Relaxed structures from a DFT study of the fcc Cu(111) / Al4-terminated Pnma Al3Ni(011) junction

They can include metastable forms and reference structures, such as a clean host or a free molecule. Learned potentials proposed many of the starting structures, and made any amorphous part.

The stack (72 Al, 99 Cu and 24 Ni atoms), relaxed in r2SCAN under constraints:
195
Lattice="8.7417 0 0 0 12.9047 0 0 0 34" pbc="T T F"
Cu 1.314 0 6.5
Cu 5.685 0 6.5
Cu 3.499 1.29 6.5
Cu 7.87 1.29 6.5
Cu 1.314 2.581 6.5
Cu 5.685 2.581 6.5
Cu 3.499 3.871 6.5
Cu 7.87 3.871 6.5
Cu 1.314 5.162 6.5
Cu 5.685 5.162 6.5
Cu 3.499 6.452 6.5
Cu 7.87 6.452 6.5
Cu 1.314 7.743 6.5
Cu 5.685 7.743 6.5
Cu 3.499 9.033 6.5
Cu 7.87 9.033 6.5
Cu 1.314 10.324 6.5
Cu 5.685 10.324 6.5
Cu 3.499 11.614 6.5
Cu 7.87 11.614 6.5
Cu 2.799 0 8.551
Cu 7.17 0 8.551
Cu 0.614 1.29 8.551
Cu 4.985 1.29 8.551
Cu 2.799 2.581 8.551
Cu 7.17 2.581 8.551
Cu 0.614 3.871 8.551
Cu 4.985 3.871 8.551
Cu 2.799 5.162 8.551
Cu 7.17 5.162 8.551
Cu 0.614 6.452 8.551
Cu 4.985 6.452 8.551
Cu 2.799 7.743 8.551
Cu 7.17 7.743 8.551
Cu 0.614 9.033 8.551
Cu 4.985 9.033 8.551
Cu 2.799 10.324 8.551
Cu 7.17 10.324 8.551
Cu 0.614 11.614 8.551
Cu 4.985 11.614 8.551
Cu 4.302 0.004 10.572
Cu 2.095 1.298 10.596
Cu 6.464 1.28 10.579
Cu 4.27 2.591 10.56
Cu 8.633 2.581 10.579
Cu 2.069 3.885 10.578
Cu 6.467 3.884 10.572
Cu 4.279 5.178 10.573
Cu 8.657 5.178 10.577
Cu 2.084 6.458 10.635
Cu 6.465 6.469 10.59
Cu 4.274 7.736 10.602
Cu 8.654 7.764 10.603
Cu 2.093 9.033 10.615
Cu 6.466 9.045 10.615
Cu 4.283 10.313 10.597
Cu 8.646 10.339 10.598
Cu 2.097 11.62 10.592
Cu 6.461 11.612 10.631
Cu 8.661 12.903 10.591
Cu 3.616 1.268 12.599
Cu 7.949 1.289 12.619
Cu 1.313 2.589 12.62
Cu 5.729 2.569 12.562
Cu 3.521 3.882 12.561
Cu 7.966 3.909 12.606
Cu 5.766 5.162 12.612
Cu 7.968 6.441 12.612
Cu 1.377 10.337 12.64
Cu 3.615 11.646 12.591
Cu 1.405 0.044 12.661
Cu 5.789 0.039 12.703
Cu 1.371 5.129 12.707
Cu 3.572 6.423 12.677
Cu 1.379 7.743 12.719
Cu 5.745 7.751 12.652
Cu 3.591 9.01 12.656
Cu 7.96 9.068 12.663
Cu 5.755 10.326 12.71
Cu 7.965 11.662 12.674
Cu 2.782 2.465 14.476
Cu 7.169 2.687 14.487
Cu 4.927 3.826 14.528
Cu 2.907 10.409 14.543
Cu 7.276 7.673 14.576
Cu 7.276 5.156 14.711
Cu 5.101 6.414 14.708
Cu 2.949 7.721 14.743
Cu 7.327 10.406 14.735
Cu 0.746 11.675 14.701
Cu 5.1 11.715 14.735
Cu 2.933 12.894 14.676
Cu 7.338 0.109 14.766
Cu 2.852 5.133 14.755
Cu 0.691 6.345 14.772
Cu 0.768 9.069 14.848
Cu 5.16 9.023 14.897
Cu 5.095 1.345 14.985
Cu 0.695 3.675 15.22
Al 1.56 1.155 16.304
Al 7.743 1.951 16.611
Al 3.393 3.331 16.565
Al 6.018 4.192 16.583
Al 7.701 8.692 16.619
Al 3.323 9.514 16.623
Al 1.449 7.545 16.751
Al 5.824 10.646 16.757
Ni 1.964 11.594 16.838
Ni 6.344 6.638 16.87
Al 8.314 11.814 16.947
Ni 6.264 0.11 16.985
Ni 1.918 5.176 17.035
Al 3.947 6.404 16.96
Al 3.932 12.864 17.05
Al 8.338 5.383 17.099
Al 0.927 3.198 18.043
Al 5.302 2.045 18.093
Al 5.32 8.423 18.164
Al 0.952 9.803 18.15
Ni 2.925 1.862 18.494
Ni 7.294 3.433 18.542
Ni 2.913 8.306 18.606
Ni 7.289 9.917 18.604
Al 5.878 5.458 18.95
Al 1.49 12.808 18.875
Al 3.367 10.707 19.044
Al 7.673 1.087 19.128
Al 3.305 4.218 19.088
Al 1.54 6.313 19.074
Al 7.748 7.533 19.065
Al 5.896 11.913 19.056
Al 4.126 0.992 20.424
Al 8.509 4.315 20.426
Al 1.557 2.127 20.506
Al 5.913 3.173 20.522
Al 4.12 7.432 20.47
Al 1.53 8.598 20.543
Al 5.903 9.622 20.545
Al 8.492 10.783 20.468
Ni 0.153 0.201 20.971
Ni 4.512 5.104 20.97
Ni 0.137 6.648 21.002
Ni 4.503 11.563 20.995
Al 6.503 6.393 21.423
Al 2.132 11.813 21.39
Al 2.132 5.354 21.476
Al 6.503 12.848 21.47
Al 7.892 2.139 22.115
Al 3.521 3.16 22.115
Al 7.892 8.592 22.115
Al 3.521 9.612 22.115
Ni 5.516 1.875 22.557
Ni 1.145 3.424 22.557
Ni 5.516 8.327 22.557
Ni 1.145 9.876 22.557
Al 8.472 5.367 23.005
Al 4.101 6.384 23.005
Al 8.472 11.819 23.005
Al 4.101 12.837 23.005
Al 1.515 1.085 23.121
Al 5.886 4.214 23.121
Al 1.515 7.537 23.121
Al 5.886 10.667 23.121
Al 6.742 0.988 24.448
Al 2.371 4.311 24.448
Al 6.742 7.441 24.448
Al 2.371 10.763 24.448
Al 4.156 2.141 24.564
Al 8.527 3.158 24.564
Al 4.156 8.593 24.564
Al 8.527 9.61 24.564
Ni 2.741 0.198 25.013
Ni 7.112 5.101 25.013
Ni 2.741 6.65 25.013
Ni 7.112 11.554 25.013
Al 4.736 5.365 25.454
Al 0.366 6.386 25.454
Al 4.736 11.818 25.454
Al 0.366 12.838 25.454
Al 1.764 2.139 26.138
Al 6.135 3.16 26.138
Al 1.764 8.592 26.138
Al 6.135 9.612 26.138
Ni 8.13 1.875 26.579
Ni 3.759 3.424 26.579
Ni 8.13 8.327 26.579
Ni 3.759 9.876 26.579
Al 2.344 5.367 27.027
Al 6.715 6.384 27.027
Al 2.344 11.819 27.027
Al 6.715 12.837 27.027
Al 4.129 1.085 27.143
Al 8.5 4.214 27.143
Al 4.129 7.537 27.143
Al 8.5 10.667 27.143

The stack (72 Al, 95 Cu and 24 Ni atoms), relaxed in r2SCAN under constraints:
191
Lattice="8.7417 0 0 0 12.9047 0 0 0 34" pbc="T T F"
Cu 1.314 0 6.5
Cu 5.685 0 6.5
Cu 3.499 1.29 6.5
Cu 7.87 1.29 6.5
Cu 1.314 2.581 6.5
Cu 5.685 2.581 6.5
Cu 3.499 3.871 6.5
Cu 7.87 3.871 6.5
Cu 1.314 5.162 6.5
Cu 5.685 5.162 6.5
Cu 3.499 6.452 6.5
Cu 7.87 6.452 6.5
Cu 1.314 7.743 6.5
Cu 5.685 7.743 6.5
Cu 3.499 9.033 6.5
Cu 7.87 9.033 6.5
Cu 1.314 10.324 6.5
Cu 5.685 10.324 6.5
Cu 3.499 11.614 6.5
Cu 7.87 11.614 6.5
Cu 2.799 0 8.551
Cu 7.17 0 8.551
Cu 0.614 1.29 8.551
Cu 4.985 1.29 8.551
Cu 2.799 2.581 8.551
Cu 7.17 2.581 8.551
Cu 0.614 3.871 8.551
Cu 4.985 3.871 8.551
Cu 2.799 5.162 8.551
Cu 7.17 5.162 8.551
Cu 0.614 6.452 8.551
Cu 4.985 6.452 8.551
Cu 2.799 7.743 8.551
Cu 7.17 7.743 8.551
Cu 0.614 9.033 8.551
Cu 4.985 9.033 8.551
Cu 2.799 10.324 8.551
Cu 7.17 10.324 8.551
Cu 0.614 11.614 8.551
Cu 4.985 11.614 8.551
Cu 2.104 1.27 10.558
Cu 6.445 1.32 10.622
Cu 4.279 2.583 10.628
Cu 8.648 2.586 10.556
Cu 6.45 3.85 10.628
Cu 2.103 3.89 10.575
Cu 4.278 5.171 10.581
Cu 8.636 5.163 10.579
Cu 6.454 6.436 10.566
Cu 2.074 6.487 10.569
Cu 4.279 7.759 10.565
Cu 8.645 7.765 10.607
Cu 6.496 9.036 10.595
Cu 2.089 9.069 10.617
Cu 4.3 10.33 10.567
Cu 2.102 11.59 10.636
Cu 6.499 11.645 10.581
Cu 4.303 12.884 10.573
Cu 8.661 12.903 10.597
Cu 8.657 10.335 10.695
Cu 1.398 2.556 12.527
Cu 3.602 1.197 12.579
Cu 7.951 1.33 12.592
Cu 7.943 3.832 12.625
Cu 3.576 3.905 12.648
Cu 5.743 5.121 12.647
Cu 1.363 5.209 12.586
Cu 3.556 6.485 12.57
Cu 7.922 6.458 12.597
Cu 5.761 7.716 12.576
Cu 1.376 7.821 12.65
Cu 3.589 9.08 12.597
Cu 5.829 10.377 12.556
Cu 1.387 12.88 12.647
Cu 5.777 0.02 12.668
Cu 3.633 11.559 12.654
Cu 7.94 9.059 12.798
Cu 7.946 11.647 12.756
Cu 5.737 2.572 12.878
Cu 1.404 10.358 12.889
Cu 2.874 2.417 14.471
Cu 5.156 9.15 14.476
Cu 0.693 1.336 14.633
Cu 0.754 3.8 14.563
Cu 7.258 5.091 14.62
Cu 2.801 5.311 14.611
Cu 5.029 6.381 14.623
Cu 0.662 6.583 14.628
Cu 2.928 7.844 14.616
Cu 2.815 12.708 14.642
Cu 7.199 0.282 14.666
Cu 7.132 7.62 14.692
Cu 5.256 11.552 14.729
Al 4.916 1.189 15.004
Cu 4.982 3.836 15.036
Cu 0.692 9.112 15.013
Al 0.492 11.698 15.004
Al 2.995 10.269 15.574
Al 7.277 2.754 15.713
Al 7.157 9.684 16.002
Al 2.673 3.742 16.396
Al 0.174 5.036 16.49
Al 4.656 8.048 16.455
Ni 8.442 0.794 16.722
Ni 4.031 12.273 16.703
Al 2.167 0.826 16.82
Ni 3.982 5.731 16.804
Ni 8.346 7.435 16.778
Al 6.38 5.951 16.875
Al 1.995 7.145 16.86
Al 6.446 12.462 16.926
Al 0.712 9.483 17.607
Al 5.077 3.646 17.666
Al 5.06 10.384 17.727
Al 0.625 2.705 17.829
Ni 3.064 9.069 18.114
Ni 7.409 4.083 18.195
Ni 7.386 10.591 18.259
Ni 2.959 2.612 18.408
Al 4.46 0.723 18.568
Al 0.152 12.475 18.613
Al 7.005 1.723 18.673
Al 6.933 8.275 18.662
Al 2.678 11.416 18.66
Al 2.607 4.949 18.802
Al 8.716 6.181 18.772
Al 4.378 7.009 18.775
Al 1.834 8.167 20.045
Al 6.181 5.025 20.07
Al 6.194 11.494 20.116
Al 1.802 1.669 20.191
Al 4.424 2.833 20.243
Al 0.041 3.876 20.212
Al 4.408 9.325 20.189
Al 0.036 10.325 20.203
Ni 5.816 0.899 20.663
Ni 1.417 5.847 20.683
Ni 5.808 7.362 20.664
Ni 1.445 12.255 20.665
Al 8.18 0.638 21.086
Al 3.816 12.535 21.068
Al 3.808 6.081 21.178
Al 8.171 7.123 21.169
Al 6.789 2.856 21.795
Al 2.418 3.876 21.795
Al 6.789 9.308 21.795
Al 2.418 10.329 21.795
Ni 0.423 2.592 22.236
Ni 4.793 4.141 22.236
Ni 0.423 9.044 22.236
Ni 4.793 10.593 22.236
Al 1.838 0.649 22.685
Al 6.209 6.084 22.685
Al 1.838 7.101 22.685
Al 6.209 12.536 22.685
Al 4.424 1.801 22.801
Al 0.053 4.931 22.801
Al 4.424 8.254 22.801
Al 0.053 11.383 22.801
Al 7.938 1.705 24.128
Al 3.567 5.027 24.128
Al 7.938 8.157 24.128
Al 3.567 11.48 24.128
Al 1.782 2.858 24.244
Al 6.153 3.875 24.244
Al 1.782 9.31 24.244
Al 6.153 10.327 24.244
Ni 3.198 0.914 24.693
Ni 7.568 5.818 24.693
Ni 3.198 7.367 24.693
Ni 7.568 12.27 24.693
Al 5.573 0.65 25.134
Al 1.202 6.082 25.134
Al 5.573 7.103 25.134
Al 1.202 12.535 25.134
Al 4.175 2.856 25.817
Al 8.546 3.876 25.817
Al 4.175 9.308 25.817
Al 8.546 10.329 25.817
Ni 6.55 2.592 26.259
Ni 2.179 4.141 26.259
Ni 6.55 9.044 26.259
Ni 2.179 10.593 26.259
Al 7.966 0.649 26.707
Al 3.595 6.084 26.707
Al 7.966 7.101 26.707
Al 3.595 12.536 26.707
Al 1.81 1.801 26.823
Al 6.181 4.931 26.823
Al 1.81 8.254 26.823
Al 6.181 11.383 26.823

One of the parted halves (100 Cu atoms), relaxed in r2SCAN with the first 40 atoms held:
100
Lattice="8.7417 0 0 0 12.9047 0 0 0 34" pbc="T T F"
Cu 1.314 0 6.5
Cu 5.685 0 6.5
Cu 3.499 1.29 6.5
Cu 7.87 1.29 6.5
Cu 1.314 2.581 6.5
Cu 5.685 2.581 6.5
Cu 3.499 3.871 6.5
Cu 7.87 3.871 6.5
Cu 1.314 5.162 6.5
Cu 5.685 5.162 6.5
Cu 3.499 6.452 6.5
Cu 7.87 6.452 6.5
Cu 1.314 7.743 6.5
Cu 5.685 7.743 6.5
Cu 3.499 9.033 6.5
Cu 7.87 9.033 6.5
Cu 1.314 10.324 6.5
Cu 5.685 10.324 6.5
Cu 3.499 11.614 6.5
Cu 7.87 11.614 6.5
Cu 2.799 0 8.551
Cu 7.17 0 8.551
Cu 0.614 1.29 8.551
Cu 4.985 1.29 8.551
Cu 2.799 2.581 8.551
Cu 7.17 2.581 8.551
Cu 0.614 3.871 8.551
Cu 4.985 3.871 8.551
Cu 2.799 5.162 8.551
Cu 7.17 5.162 8.551
Cu 0.614 6.452 8.551
Cu 4.985 6.452 8.551
Cu 2.799 7.743 8.551
Cu 7.17 7.743 8.551
Cu 0.614 9.033 8.551
Cu 4.985 9.033 8.551
Cu 2.799 10.324 8.551
Cu 7.17 10.324 8.551
Cu 0.614 11.614 8.551
Cu 4.985 11.614 8.551
Cu 4.286 0.001 10.593
Cu 8.657 0.001 10.593
Cu 2.101 1.292 10.594
Cu 6.472 1.292 10.594
Cu 4.286 2.582 10.593
Cu 8.657 2.582 10.593
Cu 2.101 3.872 10.593
Cu 6.472 3.872 10.594
Cu 4.286 5.163 10.594
Cu 8.657 5.163 10.594
Cu 2.101 6.453 10.594
Cu 6.472 6.453 10.594
Cu 4.287 7.744 10.593
Cu 8.657 7.744 10.593
Cu 2.101 9.034 10.593
Cu 6.472 9.034 10.593
Cu 4.286 10.325 10.593
Cu 8.657 10.325 10.594
Cu 2.1 11.615 10.593
Cu 6.472 11.615 10.594
Cu 1.403 0.002 12.637
Cu 5.773 0.002 12.637
Cu 3.588 1.293 12.637
Cu 7.959 1.292 12.637
Cu 1.402 2.583 12.637
Cu 5.773 2.583 12.638
Cu 3.588 3.874 12.638
Cu 7.959 3.873 12.638
Cu 1.402 5.164 12.638
Cu 5.773 5.164 12.638
Cu 3.588 6.454 12.637
Cu 7.959 6.454 12.638
Cu 1.402 7.745 12.637
Cu 5.773 7.745 12.638
Cu 3.588 9.036 12.637
Cu 7.959 9.036 12.638
Cu 1.403 10.326 12.638
Cu 5.773 10.326 12.638
Cu 3.588 11.617 12.638
Cu 7.959 11.617 12.638
Cu 2.884 0.002 14.663
Cu 7.255 0.002 14.663
Cu 0.698 1.292 14.663
Cu 5.069 1.292 14.663
Cu 2.884 2.583 14.663
Cu 7.255 2.583 14.663
Cu 0.699 3.873 14.664
Cu 5.069 3.873 14.664
Cu 2.884 5.164 14.664
Cu 7.255 5.164 14.663
Cu 0.699 6.455 14.664
Cu 5.069 6.454 14.663
Cu 2.884 7.745 14.663
Cu 7.255 7.745 14.663
Cu 0.698 9.035 14.663
Cu 5.069 9.035 14.664
Cu 2.884 10.326 14.663
Cu 7.254 10.326 14.663
Cu 0.698 11.616 14.663
Cu 5.069 11.616 14.663

One of the parted halves (72 Al and 24 Ni atoms), relaxed in r2SCAN with the first 48 atoms held:
96
Lattice="8.7417 0 0 0 12.9047 0 0 0 34" pbc="T T F"
Al 6.542 0.775 22.159
Al 2.171 1.795 22.159
Al 6.542 7.227 22.159
Al 2.171 8.247 22.159
Ni 0.175 0.51 22.6
Ni 4.546 2.059 22.6
Ni 0.175 6.963 22.6
Ni 4.546 8.512 22.6
Al 5.962 4.002 23.049
Al 1.591 5.02 23.049
Al 5.962 10.455 23.049
Al 1.591 11.472 23.049
Al 8.548 2.85 23.164
Al 4.177 6.172 23.164
Al 8.548 9.302 23.164
Al 4.177 12.625 23.164
Al 3.32 2.946 24.492
Al 7.691 6.076 24.492
Al 3.32 9.398 24.492
Al 7.691 12.528 24.492
Al 1.535 0.776 24.607
Al 5.906 1.793 24.607
Al 1.535 7.229 24.607
Al 5.906 8.246 24.607
Ni 7.321 3.737 25.056
Ni 2.95 5.285 25.056
Ni 7.321 10.189 25.056
Ni 2.95 11.738 25.056
Al 0.955 4.001 25.497
Al 5.326 5.021 25.497
Al 0.955 10.453 25.497
Al 5.326 11.473 25.497
Al 3.928 0.775 26.181
Al 8.299 1.795 26.181
Al 3.928 7.227 26.181
Al 8.299 8.247 26.181
Ni 6.303 0.51 26.622
Ni 1.932 2.059 26.622
Ni 6.303 6.963 26.622
Ni 1.932 8.512 26.622
Al 3.348 4.002 27.071
Al 7.718 5.02 27.071
Al 3.348 10.455 27.071
Al 7.718 11.472 27.071
Al 5.934 2.85 27.186
Al 1.563 6.172 27.186
Al 5.934 9.302 27.186
Al 1.563 12.625 27.186
Al 8.472 2.902 16.499
Al 4.109 6.102 16.51
Al 8.471 9.355 16.498
Al 4.109 12.555 16.51
Al 6.705 0.522 16.575
Al 2.327 2.04 16.586
Al 6.705 6.975 16.574
Al 2.327 8.493 16.586
Al 6.052 4.069 17.129
Al 1.683 4.938 17.14
Al 6.052 10.522 17.128
Al 1.683 11.39 17.14
Ni 3.723 3.85 17.181
Ni 8.093 5.155 17.181
Ni 3.723 10.303 17.181
Ni 8.094 11.607 17.181
Al 0.387 0.731 18.007
Al 4.761 1.826 18.005
Al 0.387 7.183 18.007
Al 4.761 8.279 18.004
Ni 2.739 0.501 18.542
Ni 7.114 2.063 18.543
Ni 2.739 6.954 18.542
Ni 7.114 8.516 18.542
Al 8.531 3.961 19.097
Al 4.161 5.054 19.096
Al 8.532 10.413 19.096
Al 4.16 11.507 19.096
Al 2.415 2.844 19.172
Al 6.78 6.172 19.162
Al 2.416 9.296 19.173
Al 6.78 12.624 19.162
Al 5.919 2.965 20.436
Al 1.554 6.054 20.44
Al 5.919 9.417 20.436
Al 1.554 12.507 20.44
Al 4.153 0.819 20.539
Al 8.525 1.748 20.539
Al 4.153 7.271 20.539
Al 8.524 8.2 20.539
Ni 1.171 3.724 21.046
Ni 5.544 5.295 21.045
Ni 1.171 10.177 21.046
Ni 5.544 11.748 21.045
Al 3.558 4 21.52
Al 7.93 5.026 21.516
Al 3.559 10.452 21.52
Al 7.93 11.478 21.516
